Relaxed crystal structures

CsPtGe (P63/mmc), relaxed in r2SCAN:
{"group": "P6_3/mmc", "cell": {"a": 4.171, "c": 12.199}, "sites": [["Cs", "2a", 0, 0, 0], ["Pt", "2c", "1/3", "2/3", 0.25], ["Ge", "2d", "1/3", "2/3", 0.75]]}
